Relaxed structures: Al0.125Ga0.875As0.0625P0.9375/Al0.6875Ga0.3125P on Al0.25Ga0.75P(110)

Each layer is strained to the substrate's lattice, and an alloy is one quasirandom cell.

Bulk Al0.125Ga0.875As0.0625P0.9375, strained in its (110) plane (2 Al, 1 As, 14 Ga and 15 P atoms), relaxed in r2SCAN+rVV10:
32
Lattice="7.6962 0 0 0 10.884 0 0 0 7.7183" pbc="T T T"
Ga 0 10.849 0.923
Ga 3.849 0.004 0.964
P 1.931 4.091 0.958
P 5.765 4.089 0.959
Al 7.695 5.444 0.965
Ga 3.85 5.451 0.96
P 1.934 9.512 0.959
P 5.764 9.511 0.958
P 3.849 1.36 2.895
As 7.695 1.359 2.895
Ga 1.967 2.756 2.895
Ga 5.729 2.756 2.895
P 0 6.803 2.894
P 3.849 6.802 2.894
Ga 1.925 8.166 2.896
Ga 5.772 8.165 2.896
Ga 3.85 0.004 4.824
P 1.931 4.092 4.831
P 5.765 4.09 4.83
Ga 7.695 5.445 4.822
Ga 3.85 5.453 4.829
P 1.935 9.513 4.83
P 5.763 9.512 4.831
Ga 0 10.849 4.866
P 0 1.36 6.753
P 3.849 1.358 6.752
Ga 1.929 2.721 6.753
Ga 5.768 2.721 6.753
P 3.846 6.8 6.754
P 7.694 6.801 6.753
Al 1.929 8.154 6.752
Ga 5.761 8.153 6.752

Bulk Al0.6875Ga0.3125P, strained in its (110) plane (11 Al, 5 Ga and 16 P atoms), relaxed in r2SCAN+rVV10:
32
Lattice="7.6962 0 0 0 10.884 0 0 0 7.7275" pbc="T T T"
P 1.923 4.082 0.966
P 5.774 4.08 0.965
Al 3.85 5.445 0.967
Al 7.695 5.448 0.966
P 1.925 9.519 0.966
P 5.771 9.52 0.965
Al 0 10.88 0.964
Al 3.848 10.881 0.965
P 0 1.357 2.899
P 3.848 1.356 2.898
Al 1.925 2.722 2.9
Al 5.771 2.722 2.9
P 0 6.802 2.898
P 3.848 6.804 2.899
Al 1.922 8.164 2.899
Ga 5.773 8.164 2.899
Al 3.847 -0.001 4.832
P 1.924 4.084 4.83
P 5.773 4.083 4.831
Ga 3.85 5.448 4.83
Al 7.695 5.449 4.829
P 1.925 9.521 4.829
P 5.771 9.522 4.83
Ga -0.001 10.879 4.831
P 3.849 1.357 6.762
P 7.695 1.358 6.761
Al 1.925 2.722 6.76
Al 5.771 2.722 6.76
P 0 6.802 6.761
P 3.849 6.804 6.761
Ga 1.923 8.164 6.759
Ga 5.773 8.164 6.759

A superlattice of the two layers (26 Al, 2 As, 38 Ga and 62 P atoms), relaxed in r2SCAN:
128
Lattice="7.6962 0 0 0 10.884 0 0 0 30.8916" pbc="T T T"
Ga 0.001 10.845 0.908
Ga 3.849 0.001 0.964
P 1.931 4.096 0.957
P 5.766 4.096 0.957
Al 0 5.451 0.969
Ga 3.849 5.461 0.954
P 1.934 9.509 0.954
P 5.764 9.509 0.954
As 0 1.357 2.884
P 3.849 1.36 2.895
Ga 1.967 2.759 2.895
Ga 5.729 2.759 2.894
P 0 6.806 2.897
P 3.848 6.805 2.893
Ga 1.925 8.166 2.893
Ga 5.772 8.165 2.895
Ga 3.85 0.005 4.824
P 1.931 4.092 4.832
P 5.766 4.091 4.831
Ga 7.695 5.445 4.822
Ga 3.849 5.453 4.828
P 1.935 9.515 4.828
P 5.764 9.514 4.83
Ga 0 10.851 4.862
P 0 1.36 6.753
P 3.849 1.359 6.753
Ga 1.929 2.721 6.754
Ga 5.768 2.721 6.753
P 3.845 6.8 6.753
P 7.694 6.802 6.753
Al 1.928 8.156 6.751
Ga 5.761 8.154 6.752
Ga 0 10.851 8.644
Ga 3.849 0.005 8.683
P 1.93 4.092 8.677
P 5.766 4.09 8.678
Al 7.695 5.445 8.683
Ga 3.849 5.452 8.679
P 1.933 9.512 8.676
P 5.764 9.512 8.677
P 3.849 1.361 10.613
As 7.694 1.358 10.621
Ga 1.966 2.758 10.615
Ga 5.729 2.758 10.615
P 0 6.804 10.612
P 3.848 6.804 10.613
Ga 1.924 8.168 10.616
Ga 5.772 8.166 10.617
Ga 3.849 0.005 12.542
P 1.931 4.096 12.549
P 5.764 4.095 12.548
Ga 7.694 5.447 12.54
Ga 3.849 5.458 12.55
P 1.934 9.513 12.552
P 5.764 9.513 12.554
Ga 0 10.85 12.597
P -0.001 1.36 14.492
P 3.849 1.359 14.471
Ga 1.927 2.722 14.468
Ga 5.77 2.723 14.467
P 3.845 6.798 14.486
P 7.695 6.801 14.472
Al 1.926 8.158 14.477
Ga 5.764 8.156 14.478
Al 0 0 16.417
Al 3.848 -0.001 16.403
P 1.922 4.077 16.404
P 5.774 4.074 16.404
Al 3.851 5.434 16.408
Al 7.693 5.44 16.399
P 1.924 9.522 16.406
P 5.772 9.523 16.406
P 3.848 1.356 18.335
P 7.695 1.359 18.345
Al 1.924 2.72 18.337
Al 5.771 2.72 18.338
P 0 6.798 18.331
P 3.847 6.8 18.336
Al 1.922 8.164 18.338
Ga 5.772 8.163 18.338
Al 3.847 0 20.268
P 1.923 4.083 20.266
P 5.773 4.082 20.267
Ga 3.85 5.447 20.268
Al 7.695 5.448 20.265
P 1.926 9.52 20.268
P 5.77 9.521 20.268
Ga -0.001 10.878 20.272
P -0.001 1.359 22.198
P 3.849 1.357 22.199
Al 1.925 2.722 22.196
Al 5.772 2.722 22.196
P 0 6.8 22.198
P 3.849 6.802 22.199
Ga 1.924 8.163 22.197
Ga 5.773 8.163 22.196
P 1.923 4.081 24.129
P 5.774 4.079 24.128
Al 3.85 5.442 24.13
Al 7.695 5.446 24.13
P 1.926 9.519 24.13
P 5.772 9.52 24.129
Al 0.001 10.879 24.126
Al 3.848 10.881 24.129
P 0 1.358 26.054
P 3.849 1.356 26.062
Al 1.925 2.721 26.062
Al 5.772 2.721 26.062
P 0.001 6.799 26.062
P 3.847 6.801 26.061
Al 1.922 8.163 26.062
Ga 5.773 8.162 26.062
Al 3.848 0 27.996
P 1.923 4.079 27.994
P 5.775 4.077 27.995
Ga 3.85 5.442 27.991
Al 7.695 5.446 27.994
P 1.925 9.522 27.99
P 5.771 9.522 27.989
Ga 0 10.881 27.984
P 0 1.36 29.907
P 3.849 1.357 29.926
Al 1.928 2.721 29.927
Al 5.769 2.72 29.927
P 0.001 6.802 29.925
P 3.849 6.804 29.911
Ga 1.927 8.162 29.917
Ga 5.771 8.162 29.916
